Relaxed crystal structures

Ti6Co7Ga16 (I4/mmm), relaxed in r2SCAN:
{"group": "I4/mmm", "cell": {"a": 8.311, "c": 11.599}, "sites": [["Ti", "4e", 0, 0, 0.3121], ["Ti", "8h", 0.2968, 0.2968, 0], ["Co", "2a", 0, 0, 0], ["Co", "4c", 0, 0.5, 0], ["Co", "8f", 0.25, 0.25, 0.25], ["Ga", "16n", 0, 0.2431, 0.1216], ["Ga", "16n", 0, 0.3089, 0.3465]]}
